Relaxed structures: P63/m Nb3Te4(11-20) on P-3m1 SnS2(0001)

1 cell of Nb3Te4(11-20) on 6 of SnS2(0001), with [0001] along [11-20]; the film is strained by +2.2% and +0.4% in the plane and −1.3% along its normal. The learned potential PET-MAD placed the film on the substrate, for up to three pairs of terminations. DFT then relaxed up to 6 Å on each side of the interface, with the rest of the substrate held and the rest of the film rigid, and the same atoms of each slab alone.

The interface (18 Nb, 48 S, 24 Sn and 24 Te atoms), relaxed in r2SCAN+rVV10:
114
Lattice="3.6639 0 0 0 19.0385 0 0 0 53.76" pbc="T T F"
S 1.834 1.06 7.251
S 0.002 4.234 7.251
S 1.834 7.407 7.251
S 0.002 10.58 7.251
S 1.834 13.753 7.251
S 0.002 16.926 7.251
Sn 0.002 0.003 8.716
Sn 1.834 3.176 8.716
Sn 0.002 6.349 8.716
Sn 1.834 9.523 8.716
Sn 0.002 12.696 8.716
Sn 1.834 15.869 8.716
S 0 2.118 10.179
S 1.832 5.292 10.179
S 0 8.465 10.179
S 1.832 11.638 10.179
S 0 14.811 10.179
S 1.832 17.984 10.179
S 1.832 1.058 13.176
S 0 4.231 13.176
S 1.832 7.404 13.176
S 0 10.577 13.176
S 1.832 13.75 13.176
S 0 16.923 13.176
Sn 0 0 14.64
Sn 1.832 3.173 14.64
Sn 0 6.346 14.64
Sn 1.832 9.519 14.64
Sn 0 12.692 14.64
Sn 1.832 15.865 14.64
S 0 2.115 16.104
S 1.832 5.288 16.104
S 0 8.461 16.104
S 1.832 11.635 16.104
S 0 14.808 16.104
S 1.832 17.981 16.104
S 1.832 1.058 19.104
S 0 4.231 19.104
S 1.832 7.404 19.104
S 0 10.577 19.104
S 1.832 13.75 19.104
S 0 16.923 19.104
Sn 0 0 20.568
Sn 1.832 3.173 20.568
Sn 0 6.346 20.568
Sn 1.832 9.519 20.568
Sn 0 12.692 20.568
Sn 1.832 15.865 20.568
S 0 2.115 22.032
S 1.832 5.288 22.032
S 0 8.461 22.032
S 1.832 11.635 22.032
S 0 14.808 22.032
S 1.832 17.981 22.032
S 1.833 13.71 24.573
S 0 17.413 24.938
S 0.002 10.516 25.002
S 1.835 7.34 25.486
Sn 1.832 15.968 25.729
Sn 0.001 12.794 26.161
S 0.004 4.134 26.298
Sn 1.835 9.668 26.615
S 1.837 1.127 27.073
Sn 0.004 6.55 27.119
S 0 15.021 27.297
S 1.833 11.957 27.769
Sn 1.836 3.48 27.995
S 0.003 8.882 28.223
Sn 0.006 0.218 28.707
S 1.837 5.931 28.808
S 1.839 17.161 28.919
S 0.004 2.688 29.789
Te 0.01 14.539 30.459
Nb 1.841 16.624 31.136
Te 0.009 5.452 31.675
Te 0.009 18.659 31.818
Nb 1.842 13.26 32.159
Nb 0.009 2.797 32.336
Te 0.01 11.176 32.51
Nb 1.841 4.776 33.616
Te 1.842 7.876 33.668
Te 1.842 15.438 33.829
Te 1.841 2.099 34.347
Nb 0.01 13.366 34.363
Nb 0.01 9.401 35.111
Te 0.008 5.262 35.775
Te 1.843 11.591 35.763
Nb 1.84 7.475 36.413
Te 0.009 14.77 36.888
Nb 1.839 3.568 37.262
Te 0.01 1.567 37.905
Te 0.009 8.982 37.874
Nb 0.013 12.149 37.917
Te 1.839 5.793 38.932
Nb 1.843 14.236 38.915
Te 1.843 17.411 38.969
Nb 0.007 3.791 39.579
Te 1.843 11.622 39.947
Nb 0.012 18.921 40.43
Te 1.844 2.119 41.112
Te 0.013 14.789 41.114
Nb 1.84 16.999 41.737
Te 0.01 5.53 42.065
Nb 1.84 12.984 42.507
Te 0.008 10.83 42.899
Nb 0.011 2.989 43.231
Te 0.009 18.512 43.197
Nb 1.843 5.026 44.05
Te 1.842 15.01 44.46
Nb 0.008 12.915 44.725
Te 1.848 7.72 45.151
Te 1.844 2.605 45.302
Nb 0.016 9.792 45.387
Te 1.845 11.523 46.645

The strained slab of P63/m Nb3Te4(11-20) alone (18 Nb and 24 Te atoms), relaxed in r2SCAN+rVV10:
42
Lattice="3.6639 0 0 0 19.0385 0 0 0 30.24" pbc="T T F"
Te 0.017 14.941 6.901
Nb 1.85 16.644 8.135
Te 0.013 4.802 8.208
Te 0.018 18.735 8.355
Nb 1.846 13.529 8.813
Te 0.014 11.424 9.058
Nb 0.015 2.399 9.473
Nb 1.846 4.483 10.294
Te 1.845 7.861 10.346
Te 1.846 15.639 10.647
Nb 0.014 13.478 10.991
Te 1.846 1.925 11.451
Nb 0.013 9.388 11.805
Te 0.013 5.246 12.436
Te 1.847 11.627 12.413
Nb 1.844 7.491 13.119
Te 0.013 14.787 13.594
Nb 1.843 3.585 13.968
Te 0.014 1.584 14.611
Te 0.013 8.998 14.579
Nb 0.017 12.165 14.623
Te 1.843 5.81 15.638
Nb 1.846 14.253 15.621
Te 1.847 17.428 15.675
Nb 0.011 3.808 16.285
Te 1.847 11.639 16.653
Nb 0.015 18.937 17.136
Te 1.848 2.135 17.818
Te 0.017 14.806 17.82
Nb 1.844 17.015 18.443
Te 0.014 5.546 18.771
Nb 1.844 13 19.213
Te 0.012 10.847 19.605
Nb 0.015 3.006 19.937
Te 0.013 18.528 19.902
Nb 1.847 5.043 20.756
Te 1.846 15.027 21.166
Nb 0.012 12.932 21.431
Te 1.852 7.736 21.857
Te 1.847 2.622 22.008
Nb 0.02 9.808 22.093
Te 1.849 11.54 23.351
